Relaxed structures: amorphous C91H9 at 2.639 g/cm³

A learned potential made each cell by melting and quenching, and DFT then relaxed it at 0 K.

A cell of the glass, at a fixed density (C98H10), relaxed in r2SCAN+rVV10:
108
Lattice="9.0735 0 0 0 9.0735 0 0 0 9.0735" pbc="T T T"
C 6.195 3.11 0.118
C 8.14 6.537 0.11
C 1.204 5.37 0.168
C 2.815 1.574 0.284
C 7.135 1.947 0.339
C 4.602 5.687 0.36
H 3.564 8.156 0.417
C 1.583 1.091 0.57
C 4.146 1.053 0.623
C 8.477 2.494 0.673
C 4.147 4.244 0.724
C 1.953 6.709 1.02
C 8.695 7.564 0.979
C 1.55 4.337 1.15
C 6.373 8.676 1.152
C 3.931 8.763 1.243
C 5.335 3.399 1.29
C 0.965 7.74 1.278
C 6.315 1.142 1.504
C 7.825 8.533 1.533
C 4.989 1.856 1.613
C 2.921 4.189 1.642
C 1.44 0.047 1.659
C 8.531 3.308 1.747
C 4.643 6.462 1.698
C 5.164 7.956 1.856
H 2.958 3.191 2.072
C 0.72 3.82 2.134
C 3.122 6.525 2.163
C 6.178 4.201 2.268
C 2.818 8.958 2.258
C 8.229 0.477 2.394
C 7.46 3.805 2.599
C 0.564 0.596 2.786
C 7.102 1.238 2.752
C 2.966 5.177 2.802
C 4.428 1.584 2.93
C 5.438 5.341 2.904
H 0.817 1.635 2.962
C 3.207 0.995 3.158
C 2.879 7.69 3.175
C 5.276 7.986 3.344
C 4.192 4.779 3.514
H 4.237 3.683 3.562
C 1.197 3.755 3.6
C 1.51 7.528 3.728
H 1.979 3.003 3.763
C 1.858 5.095 3.9
C 0.905 6.303 3.912
C 6.555 1.803 3.952
C 8.542 6.345 3.994
C 4.123 7.924 4.049
C 5.172 1.551 4.071
C 7.832 3.911 4.059
C 7.861 7.561 4.095
C 0.82 8.861 4.075
C 6.169 5.911 4.172
C 6.389 7.456 4.236
C 2.944 0.97 4.544
C 7.542 5.336 4.472
C 0.118 3.618 4.6
C 8.554 8.628 4.632
C 7.067 2.818 4.775
C 4.015 5.22 4.878
C 1.775 0.459 5.026
C 4.33 1.076 5.194
C 2.683 5.063 5.218
C 5.228 5.722 5.341
C 4.428 8.539 5.429
H 7.63 5.386 5.566
C 5.897 7.912 5.663
C 8.113 0.058 5.852
C 0.181 3.634 5.981
C 6.872 3.02 6.134
C 5.358 6.672 6.337
C 1.449 0.24 6.38
C 4.574 1.85 6.393
C 6.882 8.734 6.412
C 2.406 4.549 6.505
C 0.098 0.478 6.745
C 3.637 8.084 6.669
C 5.636 2.62 6.765
C 1.345 3.719 6.848
C 8.004 3.729 6.751
H 4.43 4.73 6.786
H 3.731 1.819 7.069
C 2.268 8.373 7.077
C 4.243 7.01 7.219
C 3.57 4.732 7.428
C 1.594 7.424 7.796
H 0.519 7.486 7.795
C 6.683 9.027 7.781
C 8.772 1.081 7.934
C 7.929 4.464 7.935
C 1.492 2.903 8.04
C 5.374 3.27 8.025
C 3.636 6.049 8.215
C 7.449 1.06 8.29
C 3.914 3.639 8.397
C 2.771 2.686 8.502
C 6.558 4.382 8.514
C 2.216 6.385 8.647
C 8.813 5.421 8.732
H 4.689 0.954 8.751
C 0.541 1.928 8.849
C 6.741 6.757 8.834
C 6.343 8.183 8.821
C 5.98 5.637 8.912

A cell of the glass, at a fixed density (C99H10), relaxed in r2SCAN+rVV10:
109
Lattice="9.104 0 0 0 9.104 0 0 0 9.104" pbc="T T T"
C 3.463 0.525 0.202
C 5.451 3.097 0.193
C 4.71 9.09 0.161
C 8.475 6.249 0.349
C 0.086 3.566 0.38
C 6.982 6.046 0.45
C 6.868 2.887 0.471
C 3.973 6.997 0.496
C 6.53 7.526 0.613
C 1.518 6.815 0.829
C 5.06 7.89 1.032
C 1.362 0.874 1.05
C 3.231 3.809 1.126
C 4.659 3.768 1.178
C 2.811 6.755 1.32
C 2.747 0.772 1.428
C 0.197 6.48 1.385
H 0.54 0.902 1.739
C 7.161 2.24 1.658
C 0.146 3.465 1.776
C 6.729 5.326 1.768
H 7.496 4.578 1.871
C 2.358 4.569 2.055
H 6.402 1.655 2.152
C 5.43 4.586 2.168
C 6.948 7.863 2.162
C 8.262 2.667 2.375
C 3.077 5.824 2.437
C 1.079 4.348 2.491
C 5.388 8.02 2.521
C 3.291 1.314 2.58
C 7.208 6.438 2.741
C 8.736 6.386 2.762
H 1.547 2.482 2.943
H 5.805 3.895 2.938
C 4.466 5.453 2.874
C 8.171 8.698 2.854
C 9.077 7.745 3.177
C 4.513 1.211 3.337
C 5.278 0.075 3.434
C 4.987 6.8 3.442
C 2.387 2.084 3.471
C 0.376 5.292 3.552
C 8.434 2.141 3.688
C 8.408 0.77 3.806
C 2.835 6.016 3.884
C 3.788 4.742 4.127
C 6.33 6.521 4.05
C 1.022 7.713 4.208
C 3.312 3.134 4.292
C 1.459 6.136 4.311
C 4.535 2.209 4.42
C 2.102 8.747 4.357
C 3.826 7.048 4.517
C 1.966 1.078 4.551
C 6.032 8.942 4.644
C 8.602 4.593 4.794
C 8.843 3.014 4.875
C 6.135 5.309 4.873
C 3.263 8.344 4.946
H 0.778 2.818 5.002
C 6.529 7.714 4.988
C 8.562 0.239 5.189
C 7.135 4.524 5.229
C 4.714 5.084 5.316
C 0.03 8.078 5.325
C 6.313 0.989 5.473
C 5.377 2.08 5.5
C 2.62 2.998 5.634
C 1.514 5.632 5.716
C 2.191 1.589 5.787
C 7.6 1.112 5.908
C 4.063 6.349 5.852
C 0.02 5.61 5.988
C 8.534 7.003 5.989
C 8.107 2.492 6.169
C 7.172 7.274 6.248
C 3.698 8.974 6.193
C 1.919 4.206 6.283
C 2.636 6.262 6.435
C 7.044 3.582 6.459
C 4.642 4.24 6.468
C 5.566 3.074 6.642
C 3.294 3.681 6.698
C 2.771 0.762 6.819
C 4.714 8.453 6.943
H 8.848 2.45 6.974
C 4.813 6.999 7.054
H 4.878 4.866 7.335
C 8.943 5.031 7.314
C 0.997 4.083 7.403
C 6.34 6.779 7.389
C 7.57 4.411 7.687
C 2.575 6.539 7.749
H 5.907 0.94 7.793
C 3.523 3.106 7.995
C 5.542 9.049 8.035
C 4.9 2.843 8.069
C 2.54 0.761 8.199
H 0.316 0.866 8.232
C 6.701 5.568 8.157
C 0.114 6.181 8.249
C 3.87 6.771 8.26
C 6.587 8.01 8.296
C 1.395 6.662 8.518
C 1.277 3.681 8.662
C 1.245 0.873 8.79
C 7.892 3.51 8.88
C 2.652 3.395 9.029

A cell of the glass, at a fixed density (C100H10), relaxed in r2SCAN+rVV10:
110
Lattice="9.1342 0 0 0 9.1342 0 0 0 9.1342" pbc="T T T"
C 0.095 0.651 0.042
C 6.803 2.935 0.01
C 0.815 1.842 0.128
C 4.135 3.479 0.091
C 6.304 1.619 0.261
H 3.531 1.481 0.373
C 1.555 7.138 0.487
C 5.408 8.044 0.485
C 2.525 8.081 0.601
C 4.967 6.604 0.79
C 7.242 5.153 0.993
C 7.056 3.684 1.111
C 0.517 4.497 1.074
C 7.729 8.127 1.146
C 8.731 0.074 1.197
C 1.238 2.224 1.406
C 3.935 3.595 1.55
H 2.745 5.344 1.458
C 6.281 8.685 1.478
C 6.129 1.058 1.631
C 6.044 5.791 1.581
C 1.313 3.545 1.785
C 1.108 6.836 1.84
C 8.544 5.104 1.921
C 3.05 4.502 2.041
C 3.039 8.078 2.019
C 4.127 7.022 2.089
C 8.948 6.4 2.261
C 0.267 0.322 2.371
C 1.234 1.272 2.44
C 7.233 3.168 2.391
C 7.968 7.399 2.396
C 4.663 1.165 2.525
H 6 8.304 2.452
C 6.982 1.794 2.644
C 3.434 0.246 2.714
C 4.219 2.606 2.689
C 1.95 7.33 2.777
C 5.828 5.737 2.92
C 2.101 3.844 3.02
C 7.932 4.315 3.14
H 5.019 3.131 3.221
C 4.723 6.591 3.283
H 0.136 8.868 3.254
C 2.288 1.154 3.448
C 2.956 2.597 3.587
C 4.505 0.225 3.651
C 7.52 7.727 3.658
C 7.203 1.203 3.88
C 6.89 5.292 3.893
C 8.97 3.903 4.063
C 1.276 4.425 4.193
C 1.814 7.07 4.19
C 7.313 8.989 4.311
C 7.448 6.581 4.46
C 1.517 5.827 4.748
C 4.584 7.097 4.674
C 1.904 0.421 4.77
C 8.774 2.759 4.839
H 3.637 4.12 4.792
C 4.567 8.511 4.823
H 5.53 2.764 4.857
C 7.469 2.108 5.05
C 3.138 3.158 5.011
C 1.815 8.186 5.097
C 6.431 4.621 5.207
C 6.415 3.138 5.365
C 1.731 3.538 5.377
C 0.783 2.411 5.455
C 7.515 8.957 5.717
C 5.107 4.948 5.83
C 7.605 6.601 5.798
C 1.344 1.185 5.905
C 4.63 6.253 5.875
H 8.398 4.718 5.978
C 4.523 9.002 6.119
C 3.896 2.67 6.222
C 1.528 5.691 6.176
C 7.323 1.178 6.262
C 7.472 5.245 6.291
C 4.562 1.307 6.461
C 7.807 7.826 6.457
C 1.524 8.011 6.501
C 1.592 4.375 6.585
C 6.102 3.037 6.872
C 4.777 3.887 6.851
C 5.959 1.543 7.01
H 8.053 1.471 7.019
C 1.079 0.182 7.055
C 1.452 6.741 7.122
C 1.989 1.434 7.247
C 4.54 6.766 7.238
C 4.672 8.164 7.269
C 3.439 1.827 7.384
C 7.318 4.964 7.736
C 8.18 8.043 7.828
C 6.93 3.622 7.926
C 1.318 3.893 7.881
C 9.085 9.111 7.983
C 1.256 2.49 8.085
C 5.892 0.886 8.337
C 4.404 4.515 8.251
C 4.557 5.905 8.458
C 1.236 6.291 8.497
C 5.229 8.745 8.459
C 3.76 2.241 8.77
C 7.489 5.866 8.83
C 0.948 4.913 8.856
C 7.753 7.266 8.941
H 3.023 8.567 8.918
